Relaxed surfaces of V2Ti4Ge4Ga2C3 (C2/c)

Miller indices refer to the conventional cell with roughly a = 9.1 Å, b = 5.2 Å, c = 17.7 Å, beta = 90.1°. A slab's termination, or an adsorbate's site, needn't be the most stable one. Unless it was free, the lattice is the bulk crystal's, which may come from another functional.

A (001) slab (6 C, 4 Ga, 8 Ge, 8 Ti and 4 V atoms), relaxed in RPBE:
30
Lattice="5.2776 0 0 -2.6388 4.5716 0 0 0 30.2435" pbc="T T F"
Ge -1.695 3.121 7.165
Ge 0.76 4.56 7.22
Ga 0.953 1.386 7.362
Ti 4.388 1.533 9.434
Ti 1.773 3.048 9.431
V -0.889 4.552 9.572
C 2.64 1.487 10.626
C 0.005 3.071 10.627
C 2.634 4.57 10.629
V 0.9 4.568 11.733
Ti 0.872 1.529 11.813
Ti 3.52 3.028 11.811
Ge 1.789 0.013 13.849
Ge 4.36 1.478 13.85
Ga 1.74 3.092 13.903
Ga 4.379 1.464 16.34
Ge 1.721 3.078 16.394
Ge -0.85 4.542 16.395
Ti 0.882 1.528 18.433
Ti 3.511 3.027 18.43
V 0.9 4.559 18.511
C 2.644 1.485 19.616
C 0.002 3.068 19.618
C 2.634 4.558 19.614
V 1.75 0.004 20.672
Ti -0.866 1.508 20.812
Ti 1.749 3.022 20.809
Ga -1.686 3.17 22.882
Ge 0.76 4.567 23.023
Ge 0.944 1.434 23.078

A (001) slab with O added as an adsorbate (6 C, 4 Ga, 8 Ge, 1 O, 8 Ti and 4 V atoms), relaxed in RPBE with the first 21 atoms held:
31
Lattice="5.2776 0 0 -2.6388 4.5716 0 0 0 30.2435" pbc="T T F"
Ge -1.695 3.121 5.915
Ge 0.76 4.56 5.97
Ga 0.953 1.386 6.112
Ti 4.388 1.533 8.184
Ti 1.773 3.048 8.181
V -0.889 4.552 8.322
C 2.64 1.487 9.376
C 0.005 3.071 9.377
C 2.634 4.57 9.379
V 0.9 4.568 10.483
Ti 0.872 1.529 10.563
Ti 3.52 3.028 10.561
Ge 1.789 0.013 12.599
Ge 4.36 1.478 12.6
Ga 1.74 3.092 12.653
Ga 4.379 1.464 15.09
Ge 1.721 3.078 15.144
Ge -0.85 4.542 15.145
Ti 0.882 1.528 17.183
Ti 3.511 3.027 17.18
V 0.9 4.559 17.261
C 2.643 1.498 18.353
C 0.011 3.077 18.368
C 2.63 4.547 18.353
V 1.743 0.013 19.388
Ti 4.405 1.496 19.504
Ti 1.774 3.022 19.63
Ga -1.379 3.136 21.518
Ge 3.299 0.195 21.769
O 1.91 3.091 21.755
Ge 0.729 1.408 21.923

A (001) slab with O added as an adsorbate (6 C, 4 Ga, 8 Ge, 1 O, 8 Ti and 4 V atoms), relaxed in RPBE with the first 21 atoms held:
31
Lattice="5.2776 0 0 -2.6388 4.5716 0 0 0 30.2435" pbc="T T F"
Ge -1.695 3.121 5.915
Ge 0.76 4.56 5.97
Ga 0.953 1.386 6.112
Ti 4.388 1.533 8.184
Ti 1.773 3.048 8.181
V -0.889 4.552 8.322
C 2.64 1.487 9.376
C 0.005 3.071 9.377
C 2.634 4.57 9.379
V 0.9 4.568 10.483
Ti 0.872 1.529 10.563
Ti 3.52 3.028 10.561
Ge 1.789 0.013 12.599
Ge 4.36 1.478 12.6
Ga 1.74 3.092 12.653
Ga 4.379 1.464 15.09
Ge 1.721 3.078 15.144
Ge -0.85 4.542 15.145
Ti 0.882 1.528 17.183
Ti 3.511 3.027 17.18
V 0.9 4.559 17.261
C 2.637 1.467 18.37
C -0.002 3.082 18.356
C -2.623 4.557 18.354
Ti -0.844 1.516 19.493
Ti 1.754 3.042 19.49
V -0.896 4.549 19.522
Ga 3.328 2.721 21.601
O -0.934 4.418 21.693
Ge 3.729 0.056 21.809
Ge 0.853 1.687 21.852
